Relaxed structures from a DFT study of the reaction O-H* + HfI4 → O-HfI3* + HI (first ligand exchange) on hydroxylated monoclinic HfO2(-111), with 2.3 terminal OH and 2.3 bridging OH per nm²

They can include metastable forms and reference structures, such as a clean host or a free molecule. Learned potentials proposed many of the starting structures, and made any amorphous part.

A slab (H11Hf37I3O78), relaxed in r2SCAN+rVV10 with the first 45 atoms held:
129
Lattice="11.8704 0 0 -4.9449 11.0328 0 0 0 27.5" pbc="T T F"
H 5.751 0.775 6.004
H 0.148 4.439 6
H 6.411 8.122 6.001
O 6.536 0.742 6.556
O 0.933 4.409 6.553
O 7.196 8.091 6.554
H 7.313 2.317 6.789
H 1.708 5.995 6.787
H -3.897 9.674 6.787
O 7.827 3.063 7.194
O 2.221 6.74 7.193
O -3.384 10.418 7.194
O 10.59 0.437 7.717
O 4.985 4.115 7.717
O -0.62 7.793 7.717
O 4.18 0.523 7.891
O -1.425 4.201 7.891
O 4.84 7.878 7.891
O 1.743 1.992 8.309
Hf 9.5 2.307 8.263
O 8.008 5.67 8.308
Hf 3.895 5.984 8.263
O 2.403 9.348 8.307
Hf -1.71 9.662 8.263
Hf 6.26 0.164 8.485
O 8.253 0.694 8.528
Hf 3.756 2.563 8.468
Hf 0.655 3.841 8.484
O 2.648 4.372 8.528
Hf -1.849 6.241 8.467
Hf 6.92 7.519 8.484
O -2.957 8.05 8.527
Hf 4.416 9.918 8.467
Hf 0.508 0.409 8.787
Hf 6.774 4.087 8.787
Hf 1.168 7.764 8.787
O 5.817 2.116 9.188
O 0.213 5.793 9.187
O 6.478 9.47 9.187
O -0.556 2.245 9.378
O 5.71 5.923 9.378
O 0.104 9.6 9.378
O 8.502 3.201 9.728
O 2.897 6.879 9.728
O -2.708 10.556 9.728
O 3.698 2.75 10.433
O -1.901 6.452 10.436
O 4.358 10.12 10.432
O 6.606 0.152 10.789
O 1.008 3.839 10.788
O 7.28 7.509 10.8
O 0.193 0.29 10.93
O 6.468 3.971 10.941
O 0.864 7.658 10.942
Hf 5.487 1.98 11.31
Hf -0.119 5.655 11.291
Hf 6.156 9.341 11.301
Hf -0.281 2.28 11.522
Hf 6.002 5.953 11.541
O 4.228 0.404 11.63
O -1.388 4.088 11.595
O 4.887 7.774 11.606
Hf 0.393 9.636 11.582
O 9.617 1.678 11.667
O 4.015 5.368 11.666
Hf 2.909 7.197 11.74
O -1.575 9.025 11.695
Hf -2.682 10.836 11.746
Hf 8.507 3.484 11.762
Hf 8.35 0.118 11.983
Hf 2.777 3.8 11.965
Hf -2.847 7.463 12
O 1.745 1.778 12.306
O 8.048 5.456 12.347
O 2.42 9.168 12.345
O 7.22 1.94 12.527
O 1.626 5.65 12.521
O -3.948 9.323 12.516
O 5.193 10.367 12.837
O 4.547 2.994 12.864
O -1.053 6.646 12.864
O -0.306 2.552 13.565
O 5.993 6.204 13.551
O 0.371 9.866 13.64
O 8.821 3.493 13.938
O 3.186 7.235 13.883
O 2.395 3.673 14.01
O -2.351 10.945 13.994
O -3.199 7.308 14.078
O 3.066 11.01 14.086
Hf 1.413 1.669 14.405
Hf 7.742 5.35 14.504
Hf 2.128 9.027 14.514
Hf 1.982 5.603 14.703
O 6.262 8.741 14.665
Hf 7.554 1.899 14.832
O 0.018 5.026 14.834
Hf -1.116 6.847 14.828
Hf -3.611 9.268 14.819
Hf 5.149 10.556 14.801
O 0.231 0.068 14.937
O 5.475 1.393 14.88
Hf 4.5 3.283 14.864
O 6.511 3.759 14.944
Hf 5.02 7.169 15.002
O 0.92 7.404 15.039
Hf -1.262 3.424 15.087
Hf -0.603 10.748 15.194
O 4.02 5.307 15.287
O -1.542 8.829 15.336
O 9.659 1.549 15.415
O -2.344 5.304 15.578
O 3.942 9.009 15.562
O 3.031 1.952 15.694
O 0.467 2.595 16.092
O 6.656 6.367 16.06
O 1.145 10.005 16.122
H 7.173 7.112 16.49
H 1.632 10.75 16.566
O 7.334 1.279 16.734
O 7.878 8.584 16.68
O 1.933 4.774 16.774
H 2.71 5.152 17.222
H 8.098 1.27 17.317
Hf 1.989 2.76 17.349
H -3.35 8.723 17.383
I -1.933 10.984 17.995
I 4.705 3.571 18.091
I 0.591 2.802 19.703

A slab (H11Hf37I3O78), relaxed in r2SCAN+rVV10 with the first 45 atoms held:
129
Lattice="11.8704 0 0 -4.9449 11.0328 0 0 0 27.5" pbc="T T F"
H 5.751 0.775 6.004
H 0.148 4.439 6
H 6.411 8.122 6.001
O 6.536 0.742 6.556
O 0.933 4.409 6.553
O 7.196 8.091 6.554
H 7.313 2.317 6.789
H 1.708 5.995 6.787
H -3.897 9.674 6.787
O 7.827 3.063 7.194
O 2.221 6.74 7.193
O -3.384 10.418 7.194
O 10.59 0.437 7.717
O 4.985 4.115 7.717
O -0.62 7.793 7.717
O 4.18 0.523 7.891
O -1.425 4.201 7.891
O 4.84 7.878 7.891
O 1.743 1.992 8.309
Hf 9.5 2.307 8.263
O 8.008 5.67 8.308
Hf 3.895 5.984 8.263
O 2.403 9.348 8.307
Hf -1.71 9.662 8.263
Hf 6.26 0.164 8.485
O 8.253 0.694 8.528
Hf 3.756 2.563 8.468
Hf 0.655 3.841 8.484
O 2.648 4.372 8.528
Hf -1.849 6.241 8.467
Hf 6.92 7.519 8.484
O -2.957 8.05 8.527
Hf 4.416 9.918 8.467
Hf 0.508 0.409 8.787
Hf 6.774 4.087 8.787
Hf 1.168 7.764 8.787
O 5.817 2.115 9.188
O 0.213 5.793 9.187
O 6.478 9.47 9.187
O -0.555 2.245 9.378
O 5.71 5.923 9.378
O 0.105 9.6 9.378
O 8.502 3.201 9.728
O 2.897 6.879 9.728
O -2.708 10.556 9.728
O 3.696 2.768 10.432
O -1.907 6.435 10.433
O 4.363 10.122 10.437
O 6.612 0.144 10.789
O 1.007 3.824 10.786
O 7.275 7.517 10.794
O 0.207 0.294 10.942
O 6.467 3.98 10.939
O 0.864 7.654 10.936
Hf 5.493 1.981 11.295
Hf -0.108 5.65 11.294
Hf 6.145 9.335 11.297
Hf 0.39 9.63 11.543
O 4.221 0.414 11.608
Hf -0.268 2.277 11.555
O -1.376 4.088 11.625
Hf 5.992 5.961 11.565
O 4.881 7.771 11.606
O 9.629 1.675 11.675
O 4.024 5.361 11.687
O -1.598 9.039 11.67
Hf -2.696 10.86 11.748
Hf 8.512 3.49 11.75
Hf 2.908 7.172 11.756
Hf 8.36 0.12 11.989
Hf 2.755 3.796 11.986
Hf -2.845 7.466 11.974
O 8.034 5.468 12.344
O 1.764 1.796 12.354
O 2.428 9.146 12.354
O 7.239 1.955 12.49
O 1.635 5.63 12.5
O -3.983 9.308 12.549
O 4.542 3.004 12.838
O -1.048 6.688 12.835
O 5.224 10.35 12.864
O -0.291 2.514 13.592
O 5.996 6.261 13.594
O 0.364 9.878 13.569
O 8.809 3.517 13.922
O 3.209 7.2 13.942
O -2.414 10.882 13.906
O 2.412 3.646 14.08
O -3.174 7.339 14.065
O 3.078 11.029 14.066
Hf 1.467 1.683 14.521
Hf 7.73 5.347 14.483
Hf 2.122 9.04 14.503
O 5.594 1.38 14.709
O -0.007 5.063 14.727
Hf -3.612 9.272 14.738
Hf 7.588 1.921 14.814
Hf 4.492 3.202 14.802
Hf 1.99 5.595 14.811
Hf -1.099 6.889 14.795
Hf 5.154 10.581 14.826
O 6.279 8.746 14.88
O 6.504 3.757 14.966
O 0.903 7.447 14.999
Hf -0.598 10.83 15.033
O 0.272 0.07 15.055
Hf -1.263 3.47 15.057
Hf 4.981 7.143 15.115
O 9.666 1.562 15.41
O 4.068 5.211 15.357
O -1.58 8.944 15.399
O -2.333 5.367 15.528
O 3.909 9.063 15.518
O 3.263 1.652 15.57
O 0.424 2.714 16.101
O 6.745 6.329 16.07
O 1.066 10.064 16.087
H 0.936 3.455 16.52
H 1.583 10.808 16.504
O 7.27 1.301 16.715
O 1.707 5.018 16.727
O -3.728 8.491 16.833
H 2.459 5.031 17.325
H 7.988 1.353 17.351
H -3.056 8.906 17.393
Hf 7.264 6.931 17.856
I 4.537 7.307 18.285
I 8.287 4.488 18.606
I 8.147 8.303 20.135
